Relaxed structures: Fe(110) on Si-ended La2SiO5(010) (X1 oxyorthosilicate structure)

The metal film is strained to fit the substrate, and the learned potential PET-MAD placed it. DFT then relaxed the substrate's upper half and the film's two nearest planes, with the rest of the film rigid.

The substrate's slab alone (16 La, 40 O and 8 Si atoms), relaxed in r2SCAN+rVV10:
64
Lattice="7.0313 0 0 -2.9526 8.806 0 0 0 32.6633" pbc="T T F"
O 0.144 1.628 5.527
O 2.552 3.244 5.532
La 0.231 4.058 5.5
O -1.67 5.213 5.527
La 2.354 1.111 5.811
O 1.194 8.275 6.487
La 3.935 4.529 7.015
O 1.504 5.578 7.095
La 5.957 1.136 7.429
O -0.82 3.433 7.473
Si 1.456 7.134 7.601
O 3.751 1.999 7.805
O 1.385 1.006 8.055
O 2.86 7.541 8.376
O 0.318 7.122 8.813
Si 2.566 1.809 8.922
La 0.106 4.657 9.191
O 4.874 5.478 9.228
O 2.184 3.332 9.354
La -1.948 7.829 9.542
O 6.316 0.836 10.131
O 2.873 0.88 10.206
La 1.556 7.848 10.911
O -1.085 3.371 11.02
La 3.622 4.504 10.999
O 1.389 5.478 11.103
Si 6.129 1.794 11.424
O 3.756 7.014 11.508
O -0.803 7.628 11.762
O 4.873 1.211 12.289
O 0.327 1.808 12.521
Si -2.057 7.032 12.609
O 2.734 3.408 12.95
La 0.473 4.354 12.98
O 5.166 5.467 13.021
La 2.555 1.003 13.062
O 1.095 7.899 13.87
O -2.345 7.954 13.889
La 6.09 1.166 14.703
O -0.761 3.548 14.778
La 3.979 4.197 14.817
O 1.852 5.492 14.821
O 1.424 1.227 15.217
Si 1.476 7.05 15.181
O 3.868 1.73 15.384
O 2.644 7.843 16.033
Si 2.515 1.7 16.306
O 0.277 6.881 16.305
La -1.982 7.532 16.291
O 4.861 5.235 16.798
O 2.47 3.216 16.888
La 0.28 4.438 16.92
O -0.364 1.977 17.083
O 2.399 0.573 17.505
O 2.052 5.602 18.455
O -2.654 8.015 18.481
La 1.683 7.951 18.474
La 3.793 4.287 18.619
Si -0.623 2.105 18.687
O -0.815 3.722 18.922
Si 1.509 0.197 18.973
O 5.071 1.343 19.14
O 0.794 1.59 19.442
O -0.279 8.268 19.753

The substrate's slab alone (16 La, 40 O and 8 Si atoms), relaxed in r2SCAN+rVV10:
64
Lattice="7.0313 0 0 -2.9526 8.806 0 0 0 32.6633" pbc="T T F"
O 0.144 1.628 5.527
O 2.552 3.244 5.532
La 0.231 4.058 5.5
O -1.67 5.213 5.527
La 2.354 1.111 5.811
O 1.194 8.275 6.487
La 3.935 4.529 7.015
O 1.504 5.578 7.095
La 5.957 1.136 7.429
O -0.82 3.433 7.473
Si 1.456 7.134 7.601
O 3.751 1.999 7.805
O 1.385 1.006 8.055
O 2.86 7.541 8.376
O 0.318 7.122 8.813
Si 2.566 1.809 8.922
La 0.106 4.657 9.191
O 4.874 5.478 9.228
O 2.184 3.332 9.354
La -1.948 7.829 9.542
O 6.316 0.836 10.131
O 2.873 0.88 10.206
La 1.556 7.848 10.911
O -1.085 3.371 11.02
La 3.622 4.504 10.999
O 1.389 5.478 11.103
Si 6.129 1.794 11.424
O 3.756 7.014 11.508
O -0.803 7.628 11.762
O 4.873 1.211 12.289
O 0.327 1.808 12.521
Si -2.057 7.032 12.609
O 2.737 3.405 12.947
La 0.471 4.35 12.976
O 5.164 5.468 13.023
La 2.561 1.004 13.055
O 1.094 7.897 13.86
O -2.345 7.958 13.886
La 6.09 1.167 14.703
O -0.768 3.549 14.776
La 3.973 4.194 14.816
O 1.836 5.488 14.815
O 1.428 1.227 15.206
Si 1.47 7.05 15.172
O 3.869 1.726 15.393
O 2.642 7.837 16.022
Si 2.507 1.7 16.305
O 0.277 6.893 16.306
La -1.99 7.525 16.281
O 4.854 5.231 16.797
O 2.46 3.217 16.881
La 0.272 4.44 16.915
O -0.345 1.969 17.07
O 2.379 0.584 17.51
O 2.036 5.598 18.442
La 1.66 7.945 18.449
O -2.671 8.008 18.465
La 3.776 4.278 18.613
Si -0.644 2.101 18.667
O -0.834 3.717 18.907
Si 1.484 0.193 18.97
O 5.031 1.357 19.088
O 0.753 1.575 19.453
O -0.296 8.275 19.747

The strained film alone (44 Fe atoms), relaxed in r2SCAN+rVV10:
44
Lattice="7.0313 0 0 -2.9526 8.806 0 0 0 32.6633" pbc="T T F"
Fe 5.829 0.73 21.823
Fe 1.086 1.53 21.823
Fe 3.374 2.331 21.823
Fe 5.663 3.131 21.823
Fe 0.92 3.932 21.823
Fe 3.208 4.732 21.823
Fe -1.534 5.533 21.823
Fe 0.754 6.334 21.823
Fe 3.042 7.134 21.823
Fe -1.701 7.935 21.823
Fe 0.588 8.735 21.823
Fe 2.314 0.732 23.819
Fe 4.603 1.533 23.819
Fe -0.14 2.333 23.819
Fe 2.148 3.134 23.819
Fe 4.437 3.934 23.819
Fe -0.306 4.735 23.819
Fe 1.982 5.535 23.819
Fe 4.271 6.336 23.819
Fe -0.472 7.136 23.819
Fe 1.816 7.937 23.819
Fe -2.927 8.738 23.819
Fe 5.839 0.746 25.852
Fe 1.096 1.547 25.852
Fe 3.385 2.347 25.852
Fe 5.673 3.148 25.852
Fe 0.93 3.949 25.852
Fe 3.218 4.749 25.852
Fe -1.524 5.55 25.852
Fe 0.764 6.35 25.852
Fe 3.053 7.151 25.852
Fe -1.69 7.951 25.852
Fe 0.598 8.752 25.852
Fe 2.323 0.746 27.87
Fe 4.612 1.547 27.87
Fe -0.131 2.347 27.87
Fe 2.157 3.148 27.87
Fe 4.446 3.949 27.87
Fe -0.297 4.749 27.87
Fe 1.991 5.55 27.87
Fe 4.28 6.35 27.87
Fe -0.463 7.151 27.87
Fe 1.825 7.951 27.87
Fe -2.918 8.752 27.87
